Relaxed crystal structures

CoPt2IrTe6 (P-31m), relaxed in r2SCAN+rVV10:
{"group": "P-31m", "cell": {"a": 6.938, "c": 5.638}, "sites": [["Co", "1a", 0, 0, 0], ["Pt", "2c", "1/3", "2/3", 0], ["Ir", "1b", 0, 0, 0.5], ["Te", "6k", 0.326, 0, 0.2387]]}

CoPt2IrTe6 (R3m), relaxed in r2SCAN+rVV10:
{"group": "R3m", "cell": {"a": 3.905, "c": 52.765}, "sites": [["Te", "3a", 0, 0, 0], ["Pt", "3a", 0, 0, 0.691], ["Pt", "3a", 0, 0, 0.386], ["Te", "3a", 0, 0, 0.0769], ["Te", "3a", 0, 0, 0.7966], ["Co", "3a", 0, 0, 0.4866], ["Te", "3a", 0, 0, 0.177], ["Te", "3a", 0, 0, 0.8954], ["Ir", "3a", 0, 0, 0.5887], ["Te", "3a", 0, 0, 0.2814]]}

CoPt2IrTe6 (R3m), relaxed in r2SCAN+rVV10:
{"group": "R3m", "cell": {"a": 3.988, "c": 51.107}, "sites": [["Te", "3a", 0, 0, 0], ["Co", "3a", 0, 0, 0.6901], ["Ir", "3a", 0, 0, 0.3739], ["Te", "3a", 0, 0, 0.0676], ["Te", "3a", 0, 0, 0.787], ["Pt", "3a", 0, 0, 0.481], ["Te", "3a", 0, 0, 0.1745], ["Te", "3a", 0, 0, 0.8927], ["Pt", "3a", 0, 0, 0.5862], ["Te", "3a", 0, 0, 0.2803]]}

CoPt2IrTe6 (P-1), relaxed in r2SCAN+rVV10:
{"group": "P-1", "cell": {"a": 9.57, "b": 6.822, "c": 6.939, "alpha": 89.98, "beta": 90.26, "gamma": 89.91}, "sites": [["Co", "2i", 0.1092, 0.2522, 0.0309], ["Pt", "2i", 0.8946, 0.2526, 0.4654], ["Ir", "2i", 0.3931, 0.2488, 0.5334], ["Pt", "2i", 0.6095, 0.244, 0.9717], ["Te", "2i", 0.1549, 0.389, 0.3879], ["Te", "2i", 0.3424, 0.1178, 0.8927], ["Te", "2i", 0.8539, 0.3938, 0.0993], ["Te", "2i", 0.6509, 0.1048, 0.6061], ["Te", "2i", 0.0001, 0.9569, 0.2419], ["Te", "2i", 0.4991, 0.5434, 0.7455]]}

CoPt2IrTe6 (P-3m1), relaxed in r2SCAN+rVV10:
{"group": "P-3m1", "cell": {"a": 4.02, "c": 133.777}, "sites": [["Pt", "1a", 0, 0, 0], ["Co", "2d", "1/3", "2/3", 0.0069], ["Co", "2d", "1/3", "2/3", 0.9879], ["Co", "2c", 0, 0, 0.0195], ["Co", "2d", "1/3", "2/3", 0.024], ["Te", "2d", "1/3", "2/3", 0.967], ["Ir", "2c", 0, 0, 0.0655], ["Pt", "2c", 0, 0, 0.1047], ["Pt", "2c", 0, 0, 0.1444], ["Ir", "2c", 0, 0, 0.1838], ["Pt", "2c", 0, 0, 0.2232], ["Pt", "2c", 0, 0, 0.2629], ["Ir", "2c", 0, 0, 0.3023], ["Pt", "2c", 0, 0, 0.3417], ["Pt", "2c", 0, 0, 0.3814], ["Ir", "2c", 0, 0, 0.4208], ["Pt", "2c", 0, 0, 0.4601], ["Pt", "1b", 0, 0, 0.5], ["Te", "2d", "1/3", "2/3", 0.0556], ["Te", "2d", "1/3", "2/3", 0.9248], ["Te", "2d", "1/3", "2/3", 0.0943], ["Te", "2d", "1/3", "2/3", 0.8852], ["Te", "2d", "1/3", "2/3", 0.1342], ["Te", "2d", "1/3", "2/3", 0.8453], ["Te", "2d", "1/3", "2/3", 0.174], ["Te", "2d", "1/3", "2/3", 0.8064], ["Te", "2d", "1/3", "2/3", 0.2128], ["Te", "2d", "1/3", "2/3", 0.7667], ["Te", "2d", "1/3", "2/3", 0.2528], ["Te", "2d", "1/3", "2/3", 0.7268], ["Te", "2d", "1/3", "2/3", 0.2925], ["Te", "2d", "1/3", "2/3", 0.6879], ["Te", "2d", "1/3", "2/3", 0.3314], ["Te", "2d", "1/3", "2/3", 0.6482], ["Te", "2d", "1/3", "2/3", 0.3713], ["Te", "2d", "1/3", "2/3", 0.6083], ["Te", "2d", "1/3", "2/3", 0.411], ["Te", "2d", "1/3", "2/3", 0.5694], ["Te", "2d", "1/3", "2/3", 0.4498], ["Te", "2d", "1/3", "2/3", 0.5297], ["Te", "2d", "1/3", "2/3", 0.4898]]}

CoPt2IrTe6 (P-3m1), relaxed in r2SCAN+rVV10:
{"group": "P-3m1", "cell": {"a": 4.01, "c": 133.655}, "sites": [["Co", "2d", "2/3", "1/3", 0.0032], ["Co", "2c", 0, 0, 0.0094], ["Co", "2d", "1/3", "2/3", 0.0142], ["Co", "2d", "2/3", "1/3", 0.0207], ["Ir", "2d", "2/3", "1/3", 0.0409], ["Pt", "2d", "2/3", "1/3", 0.081], ["Pt", "2d", "2/3", "1/3", 0.1211], ["Ir", "2d", "2/3", "1/3", 0.1606], ["Pt", "2d", "2/3", "1/3", 0.2001], ["Pt", "2d", "2/3", "1/3", 0.24], ["Ir", "2d", "2/3", "1/3", 0.2795], ["Pt", "2d", "2/3", "1/3", 0.319], ["Pt", "2d", "2/3", "1/3", 0.359], ["Ir", "2d", "2/3", "1/3", 0.3985], ["Pt", "2d", "2/3", "1/3", 0.438], ["Pt", "2d", "2/3", "1/3", 0.4778], ["Te", "2c", 0, 0, 0.0302], ["Te", "2d", "1/3", "2/3", 0.0508], ["Te", "2c", 0, 0, 0.0707], ["Te", "2d", "1/3", "2/3", 0.0912], ["Te", "2c", 0, 0, 0.1109], ["Te", "2d", "1/3", "2/3", 0.1315], ["Te", "2c", 0, 0, 0.1507], ["Te", "2d", "1/3", "2/3", 0.1704], ["Te", "2c", 0, 0, 0.1897], ["Te", "2d", "1/3", "2/3", 0.2103], ["Te", "2c", 0, 0, 0.2298], ["Te", "2d", "1/3", "2/3", 0.2504], ["Te", "2c", 0, 0, 0.2697], ["Te", "2d", "1/3", "2/3", 0.2894], ["Te", "2c", 0, 0, 0.3087], ["Te", "2d", "1/3", "2/3", 0.3292], ["Te", "2c", 0, 0, 0.3488], ["Te", "2d", "1/3", "2/3", 0.3693], ["Te", "2c", 0, 0, 0.3887], ["Te", "2d", "1/3", "2/3", 0.4083], ["Te", "2c", 0, 0, 0.4277], ["Te", "2d", "1/3", "2/3", 0.4482], ["Te", "2c", 0, 0, 0.4677], ["Te", "2d", "1/3", "2/3", 0.4883]]}

Pt2IrTe6 (P-3m1), no spin, relaxed in r2SCAN+rVV10:
{"group": "P-3m1", "cell": {"a": 4.017, "c": 15.881}, "sites": [["Ir", "1a", 0, 0, 0], ["Pt", "2c", 0, 0, 0.3323], ["Te", "2d", "1/3", "2/3", 0.9174], ["Te", "2d", "1/3", "2/3", 0.2452], ["Te", "2d", "1/3", "2/3", 0.5823]]}

CoPt2IrTe6 (P2/m), relaxed in r2SCAN+rVV10:
{"group": "P2/m", "cell": {"a": 6.972, "b": 4.016, "c": 67.083, "beta": 88.15}, "sites": [["Co", "1a", 0, 0, 0], ["Co", "1e", 0.5, 0.5, 0], ["Co", "2m", 0.3153, 0, 0.0128], ["Co", "2n", 0.8375, 0.5, 0.0118], ["Pt", "2m", 0.6492, 0, 0.0257], ["Co", "2n", 0.1675, 0.5, 0.0231], ["Te", "2m", 0.9983, 0, 0.0416], ["Te", "2n", 0.4713, 0.5, 0.0441], ["Ir", "2m", 0.6337, 0, 0.105], ["Pt", "2n", 0.1321, 0.5, 0.1052], ["Ir", "2m", 0.6051, 0, 0.1842], ["Pt", "2n", 0.1058, 0.5, 0.1841], ["Pt", "2m", 0.579, 0, 0.263], ["Pt", "2n", 0.079, 0.5, 0.263], ["Ir", "2m", 0.553, 0, 0.3418], ["Pt", "2n", 0.0523, 0.5, 0.3419], ["Ir", "2m", 0.5256, 0, 0.4211], ["Pt", "2n", 0.0263, 0.5, 0.4211], ["Pt", "1g", 0.5, 0, 0.5], ["Pt", "1f", 0, 0.5, 0.5], ["Te", "2m", 0.31, 0, 0.0852], ["Te", "2n", 0.8022, 0.5, 0.0849], ["Te", "2m", 0.2839, 0, 0.1641], ["Te", "2n", 0.7721, 0.5, 0.164], ["Te", "2m", 0.2522, 0, 0.2426], ["Te", "2n", 0.7519, 0.5, 0.2425], ["Te", "2m", 0.2302, 0, 0.3221], ["Te", "2n", 0.7205, 0.5, 0.322], ["Te", "2m", 0.2041, 0, 0.4011], ["Te", "2n", 0.693, 0.5, 0.4009], ["Te", "2m", 0.1732, 0, 0.4797], ["Te", "2n", 0.6729, 0.5, 0.4796], ["Te", "2m", 0.9546, 0, 0.1248], ["Te", "2n", 0.4663, 0.5, 0.125], ["Te", "2m", 0.928, 0, 0.2038], ["Te", "2n", 0.4375, 0.5, 0.2039], ["Te", "2m", 0.9058, 0, 0.2833], ["Te", "2n", 0.4061, 0.5, 0.2834], ["Te", "2m", 0.8745, 0, 0.3618], ["Te", "2n", 0.3856, 0.5, 0.362], ["Te", "2m", 0.8484, 0, 0.4408], ["Te", "2n", 0.358, 0.5, 0.4409]]}

CoPt2IrTe6 (P2/m), no spin, relaxed in r2SCAN+rVV10:
{"group": "P2/m", "cell": {"a": 6.972, "b": 3.993, "c": 67.086, "beta": 88.8}, "sites": [["Co", "1a", 0, 0, 0], ["Co", "1e", 0.5, 0.5, 0], ["Co", "2m", 0.2968, 0, 0.0161], ["Co", "2n", 0.8306, 0.5, 0.0061], ["Pt", "2m", 0.6582, 0, 0.0212], ["Co", "2n", 0.1112, 0.5, 0.0267], ["Te", "2m", 0.9705, 0, 0.042], ["Te", "2n", 0.4439, 0.5, 0.0385], ["Ir", "2m", 0.6044, 0, 0.1043], ["Pt", "2n", 0.1039, 0.5, 0.1042], ["Ir", "2m", 0.583, 0, 0.1835], ["Pt", "2n", 0.0836, 0.5, 0.1834], ["Pt", "2m", 0.5628, 0, 0.2624], ["Pt", "2n", 0.0628, 0.5, 0.2624], ["Ir", "2m", 0.5426, 0, 0.3415], ["Pt", "2n", 0.0419, 0.5, 0.3415], ["Ir", "2m", 0.5205, 0, 0.4209], ["Pt", "2n", 0.0212, 0.5, 0.4209], ["Pt", "1g", 0.5, 0, 0.5], ["Pt", "1f", 0, 0.5, 0.5], ["Te", "2m", 0.2806, 0, 0.0841], ["Te", "2n", 0.7709, 0.5, 0.084], ["Te", "2m", 0.2599, 0, 0.1633], ["Te", "2n", 0.7484, 0.5, 0.1631], ["Te", "2m", 0.2344, 0, 0.242], ["Te", "2n", 0.7339, 0.5, 0.2419], ["Te", "2m", 0.2182, 0, 0.3217], ["Te", "2n", 0.7084, 0.5, 0.3216], ["Te", "2m", 0.1974, 0, 0.4009], ["Te", "2n", 0.6862, 0.5, 0.4007], ["Te", "2m", 0.1715, 0, 0.4796], ["Te", "2n", 0.6711, 0.5, 0.4795], ["Te", "2m", 0.9283, 0, 0.1239], ["Te", "2n", 0.4382, 0.5, 0.1242], ["Te", "2m", 0.9074, 0, 0.2032], ["Te", "2n", 0.417, 0.5, 0.2033], ["Te", "2m", 0.8913, 0, 0.2828], ["Te", "2n", 0.3917, 0.5, 0.2829], ["Te", "2m", 0.8657, 0, 0.3615], ["Te", "2n", 0.3769, 0.5, 0.3617], ["Te", "2m", 0.845, 0, 0.4407], ["Te", "2n", 0.3547, 0.5, 0.4409]]}

CoPt2IrTe6 (R3m), relaxed in PBEsol:
{"group": "R3m", "cell": {"a": 3.896, "c": 51.698}, "sites": [["Te", "3a", 0, 0, 0], ["Pt", "3a", 0, 0, 0.6915], ["Pt", "3a", 0, 0, 0.3868], ["Te", "3a", 0, 0, 0.0782], ["Te", "3a", 0, 0, 0.7971], ["Co", "3a", 0, 0, 0.4871], ["Te", "3a", 0, 0, 0.1776], ["Te", "3a", 0, 0, 0.8953], ["Ir", "3a", 0, 0, 0.5889], ["Te", "3a", 0, 0, 0.282]]}

CoPt2IrTe6 (Pmn21), relaxed in r2SCAN+rVV10:
{"group": "Pmn2_1", "cell": {"a": 3.972, "b": 5.283, "c": 43.386}, "sites": [["Co", "2a", 0, 0.0594, 0], ["Co", "2a", 0, 0.4268, 0.4303], ["Pt", "2a", 0, 0.3884, 0.8947], ["Pt", "2a", 0, 0.5616, 0.1544], ["Pt", "2a", 0, 0.6102, 0.3155], ["Pt", "2a", 0, 0.9132, 0.4165], ["Ir", "2a", 0, 0.4132, 0.7351], ["Ir", "2a", 0, 0.4513, 0.5725], ["Te", "2a", 0, 0.1376, 0.8419], ["Te", "2a", 0, 0.1806, 0.681], ["Te", "2a", 0, 0.2194, 0.5188], ["Te", "2a", 0, 0.2609, 0.0529], ["Te", "2a", 0, 0.3159, 0.2114], ["Te", "2a", 0, 0.3288, 0.3728], ["Te", "2a", 0, 0.6482, 0.7891], ["Te", "2a", 0, 0.6719, 0.4785], ["Te", "2a", 0, 0.6903, 0.6272], ["Te", "2a", 0, 0.81, 0.098], ["Te", "2a", 0, 0.846, 0.946], ["Te", "2a", 0, 0.8555, 0.2587]]}
